Relaxed structures: I-4 Ni3P(100) on Fm-3m MgO(100)

2 cells of Ni3P(100) on 9 of MgO(100), with [010] along [011]; the film is strained by +2.8% and +0.4% in the plane and −1.7% along its normal. The learned potential PET-MAD placed the film on the substrate, for up to three pairs of terminations. DFT then relaxed up to 6 Å on each side of the interface, with the rest of the substrate held and the rest of the film rigid, and the same atoms of each slab alone.

The interface (81 Mg, 72 Ni, 81 O and 24 P atoms), relaxed in r2SCAN+rVV10:
258
Lattice="8.8772 0 0 0 8.8772 0 0 0 44.8" pbc="T T F"
Mg 2.956 0 6.899
Mg 5.915 0 6.899
Mg 8.875 0 6.899
O 1.477 1.479 6.883
O 4.436 1.479 6.883
O 7.396 1.479 6.883
Mg 2.956 2.959 6.899
Mg 5.915 2.959 6.899
Mg 8.875 2.959 6.899
O 1.477 4.438 6.883
O 4.436 4.438 6.883
O 7.396 4.438 6.883
Mg 2.956 5.918 6.899
Mg 5.915 5.918 6.899
Mg 8.875 5.918 6.899
O 1.477 7.397 6.883
O 4.436 7.397 6.883
O 7.396 7.397 6.883
O 2.956 -0.001 9.006
O 5.915 -0.001 9.006
O 8.874 -0.001 9.006
Mg 1.477 1.479 8.987
Mg 4.436 1.479 8.987
Mg 7.395 1.479 8.987
O 2.956 2.958 9.006
O 5.915 2.958 9.006
O 8.874 2.958 9.006
Mg 1.477 4.439 8.987
Mg 4.436 4.439 8.987
Mg 7.395 4.439 8.987
O 2.956 5.918 9.006
O 5.915 5.918 9.006
O 8.874 5.918 9.006
Mg 1.477 7.397 8.987
Mg 4.436 7.397 8.987
Mg 7.395 7.397 8.987
Mg 2.957 0 11.082
Mg 5.916 0 11.082
Mg 8.875 0 11.082
O 1.478 1.479 11.099
O 4.437 1.479 11.099
O 7.396 1.479 11.099
Mg 2.957 2.959 11.082
Mg 5.916 2.959 11.082
Mg 8.875 2.959 11.082
O 1.478 4.438 11.099
O 4.437 4.438 11.099
O 7.396 4.438 11.099
Mg 2.957 5.918 11.082
Mg 5.916 5.918 11.082
Mg 8.875 5.918 11.082
O 1.478 7.397 11.099
O 4.437 7.397 11.099
O 7.396 7.397 11.099
O 0 0 13.182
O 2.959 0 13.182
O 5.918 0 13.182
Mg 1.48 1.48 13.182
Mg 4.439 1.48 13.182
Mg 7.398 1.48 13.182
O 0 2.959 13.182
O 2.959 2.959 13.182
O 5.918 2.959 13.182
Mg 1.48 4.439 13.182
Mg 4.439 4.439 13.182
Mg 7.398 4.439 13.182
O 0 5.918 13.182
O 2.959 5.918 13.182
O 5.918 5.918 13.182
Mg 1.48 7.398 13.182
Mg 4.439 7.398 13.182
Mg 7.398 7.398 13.182
Mg 0 0 15.274
Mg 2.959 0 15.274
Mg 5.918 0 15.274
O 1.48 1.48 15.274
O 4.439 1.48 15.274
O 7.398 1.48 15.274
Mg 0 2.959 15.274
Mg 2.959 2.959 15.274
Mg 5.918 2.959 15.274
O 1.48 4.439 15.274
O 4.439 4.439 15.274
O 7.398 4.439 15.274
Mg 0 5.918 15.274
Mg 2.959 5.918 15.274
Mg 5.918 5.918 15.274
O 1.48 7.398 15.274
O 4.439 7.398 15.274
O 7.398 7.398 15.274
O 0 0 17.366
O 2.959 0 17.366
O 5.918 0 17.366
Mg 1.48 1.48 17.366
Mg 4.439 1.48 17.366
Mg 7.398 1.48 17.366
O 0 2.959 17.366
O 2.959 2.959 17.366
O 5.918 2.959 17.366
Mg 1.48 4.439 17.366
Mg 4.439 4.439 17.366
Mg 7.398 4.439 17.366
O 0 5.918 17.366
O 2.959 5.918 17.366
O 5.918 5.918 17.366
Mg 1.48 7.398 17.366
Mg 4.439 7.398 17.366
Mg 7.398 7.398 17.366
Mg 0.002 0.002 19.466
Mg 2.963 0.001 19.465
Mg 5.912 0.003 19.465
O 1.487 1.475 19.465
O 4.44 1.476 19.466
O 7.389 1.474 19.47
Mg 0.002 2.954 19.466
Mg 2.963 2.958 19.463
Mg 5.915 2.955 19.466
O 1.486 4.438 19.459
O 4.441 4.437 19.465
O 7.391 4.438 19.461
Mg 0.004 5.923 19.462
Mg 2.963 5.921 19.466
Mg 5.911 5.922 19.464
O 1.487 7.405 19.463
O 4.44 7.406 19.468
O 7.388 7.406 19.465
O 8.872 0.004 21.549
O 8.876 2.951 21.54
Mg 1.489 4.438 21.545
Mg 7.397 4.441 21.535
O 0.008 5.927 21.525
O 2.993 0.002 21.611
O 5.882 0.017 21.64
Mg 1.495 1.477 21.571
Mg 4.428 1.481 21.566
Mg 7.399 1.479 21.575
O 2.977 2.948 21.561
O 5.911 2.93 21.586
Mg 4.437 4.442 21.572
O 2.969 5.933 21.567
O 5.897 5.936 21.559
Mg 1.498 7.405 21.567
Mg 4.427 7.399 21.579
Mg 7.384 7.4 21.552
O 1.486 1.488 23.616
Mg 0.046 2.983 23.639
O 1.48 4.44 23.612
O 4.439 4.438 23.623
O 7.417 4.449 23.553
Mg 0.033 5.919 23.597
O 1.476 7.395 23.648
O 7.378 7.392 23.585
Mg 0.046 8.853 23.626
O 7.428 1.48 23.734
Mg 2.92 2.996 23.691
Mg 5.917 3.01 23.703
Mg 2.924 5.878 23.713
Mg 5.928 5.889 23.695
Mg 2.901 0.009 23.841
Mg 5.916 8.871 23.786
O 4.405 7.357 23.91
O 4.421 1.536 23.957
Ni 7.927 1.375 25.77
Ni 4.276 2.045 26.008
Ni 4.218 6.964 25.965
P 7.418 3.655 26.111
Ni 8.015 5.828 26.097
P 7.446 7.994 26.096
Ni 5.54 4.656 26.454
Ni 0.69 7.888 26.49
Ni 5.65 0.154 26.626
Ni 0.628 3.492 26.567
Ni 2.968 4.812 26.769
Ni 2.881 0.254 26.893
P 0.877 1.243 27.055
P 1.004 5.677 27.083
Ni 6.317 2.389 27.421
Ni 6.273 6.782 27.458
P 4.3 3.392 27.741
P 4.327 7.847 27.902
Ni 7.906 0.196 27.956
Ni 7.834 4.537 28.087
Ni 2.319 2.477 28.151
Ni 2.327 6.934 28.243
Ni 4.476 1.229 28.561
Ni 4.459 5.587 28.558
Ni 8.585 6.843 28.724
Ni 8.615 2.404 28.775
Ni 1.363 0.22 29.028
Ni 1.366 4.64 29.014
P 6.716 1.41 29.359
P 6.691 5.823 29.386
Ni 5.935 3.669 29.486
Ni 5.991 8.164 29.479
Ni 3.551 3.64 29.978
Ni 3.574 8.125 30.027
P 2.887 1.435 30.134
P 2.901 5.854 30.153
Ni 8.274 0.151 30.442
Ni 8.28 4.578 30.473
Ni 1.08 2.494 30.723
Ni 1.066 6.929 30.698
Ni 5.081 1.235 30.937
Ni 5.072 5.662 30.939
Ni 7.28 2.469 31.194
Ni 7.28 6.907 31.194
Ni 1.851 0.213 31.647
P 5.219 3.477 31.606
Ni 1.851 4.652 31.647
P 5.219 7.916 31.606
P 8.806 1.254 32.22
Ni 3.313 2.447 32.177
P 8.806 5.692 32.22
Ni 3.313 6.885 32.177
Ni 6.747 0.234 32.631
Ni 6.747 4.673 32.631
Ni 0.069 3.449 32.89
Ni 0.069 7.888 32.89
Ni 4.093 0.281 33.121
Ni 4.093 4.72 33.121
Ni 5.78 2.375 33.388
Ni 5.78 6.814 33.388
P 2.267 3.658 33.68
P 2.267 8.096 33.68
Ni 1.587 1.469 33.81
Ni 1.587 5.907 33.81
Ni 8.049 1.468 34.326
Ni 8.049 5.907 34.326
P 7.328 3.636 34.486
P 7.328 8.075 34.486
Ni 3.827 2.44 34.803
Ni 3.827 6.878 34.803
Ni 5.452 0.197 35.077
Ni 5.452 4.635 35.077
Ni 0.643 3.47 35.232
Ni 0.643 7.908 35.232
Ni 2.848 0.26 35.6
Ni 2.848 4.698 35.6
P 0.793 1.286 35.91
Ni 6.248 2.379 35.885
P 0.793 5.725 35.91
Ni 6.248 6.818 35.885
Ni 7.722 0.216 36.454
Ni 7.722 4.654 36.454
P 4.245 3.471 36.746
P 4.245 7.909 36.746
Ni 2.292 2.45 36.927
Ni 2.292 6.888 36.927
Ni 4.551 1.251 37.255
Ni 8.492 2.445 37.337
Ni 4.551 5.689 37.255
Ni 8.492 6.883 37.337
Ni 1.116 0.036 37.527
Ni 1.116 4.475 37.527
Ni 6.034 3.658 37.932
Ni 6.034 8.097 37.932
P 6.638 1.421 37.967
P 6.638 5.859 37.967

The strained slab of I-4 Ni3P(100) alone (72 Ni and 24 P atoms), relaxed in r2SCAN+rVV10:
96
Lattice="8.8772 0 0 0 8.8772 0 0 0 25.6" pbc="T T F"
P 7.383 3.67 6.746
P 7.383 8.108 6.746
Ni 8.001 1.449 6.768
Ni 8.002 5.887 6.768
Ni 4.017 2.297 7.174
Ni 4.015 6.734 7.173
Ni 5.528 0.254 7.365
Ni 0.592 3.503 7.44
Ni 5.527 4.691 7.364
Ni 0.593 7.941 7.439
Ni 2.874 0.27 7.793
Ni 2.875 4.706 7.792
P 0.897 1.282 7.969
P 0.899 5.72 7.967
Ni 6.314 2.454 8.242
Ni 6.313 6.891 8.24
Ni 7.79 0.181 8.823
P 4.375 3.525 8.801
Ni 7.789 4.62 8.823
P 4.375 7.964 8.799
Ni 2.317 2.497 9.116
Ni 2.316 6.936 9.117
Ni 4.513 1.264 9.478
Ni 4.512 5.703 9.478
Ni 8.584 2.447 9.608
Ni 8.584 6.884 9.606
Ni 1.342 0.235 9.907
Ni 1.342 4.674 9.906
P 6.713 1.438 10.23
P 6.713 5.878 10.23
Ni 5.985 3.716 10.373
Ni 5.985 8.154 10.371
Ni 3.567 3.709 10.907
Ni 3.567 8.147 10.907
P 2.889 1.454 11.039
P 2.889 5.893 11.039
Ni 8.258 0.176 11.321
Ni 8.258 4.615 11.321
Ni 1.058 2.514 11.584
Ni 1.057 6.952 11.583
Ni 5.087 1.249 11.838
Ni 5.086 5.688 11.838
Ni 7.281 2.486 12.078
Ni 7.281 6.924 12.078
Ni 1.852 0.23 12.532
P 5.22 3.494 12.491
Ni 1.852 4.668 12.532
P 5.22 7.933 12.491
P 8.806 1.271 13.104
Ni 3.313 2.463 13.062
P 8.806 5.709 13.104
Ni 3.313 6.902 13.062
Ni 6.748 0.251 13.515
Ni 6.748 4.69 13.515
Ni 0.07 3.466 13.774
Ni 0.07 7.905 13.774
Ni 4.094 0.298 14.006
Ni 4.094 4.737 14.006
Ni 5.781 2.392 14.272
Ni 5.781 6.831 14.272
P 2.268 3.675 14.565
P 2.268 8.113 14.565
Ni 1.588 1.485 14.695
Ni 1.588 5.924 14.695
Ni 8.049 1.485 15.211
Ni 8.049 5.924 15.211
P 7.329 3.653 15.37
P 7.329 8.092 15.37
Ni 3.828 2.457 15.688
Ni 3.828 6.895 15.688
Ni 5.453 0.214 15.961
Ni 5.453 4.652 15.961
Ni 0.644 3.486 16.116
Ni 0.644 7.925 16.116
Ni 2.849 0.277 16.485
Ni 2.849 4.715 16.485
P 0.794 1.303 16.795
Ni 6.249 2.396 16.77
P 0.794 5.742 16.795
Ni 6.249 6.835 16.77
Ni 7.723 0.233 17.339
Ni 7.723 4.671 17.339
P 4.246 3.488 17.631
P 4.246 7.926 17.631
Ni 2.293 2.467 17.811
Ni 2.293 6.905 17.811
Ni 4.552 1.268 18.139
Ni 4.552 5.706 18.139
Ni 8.493 2.462 18.221
Ni 8.493 6.9 18.221
Ni 1.117 0.053 18.412
Ni 1.117 4.492 18.412
Ni 6.034 3.675 18.817
Ni 6.034 8.114 18.817
P 6.639 1.437 18.852
P 6.639 5.876 18.852
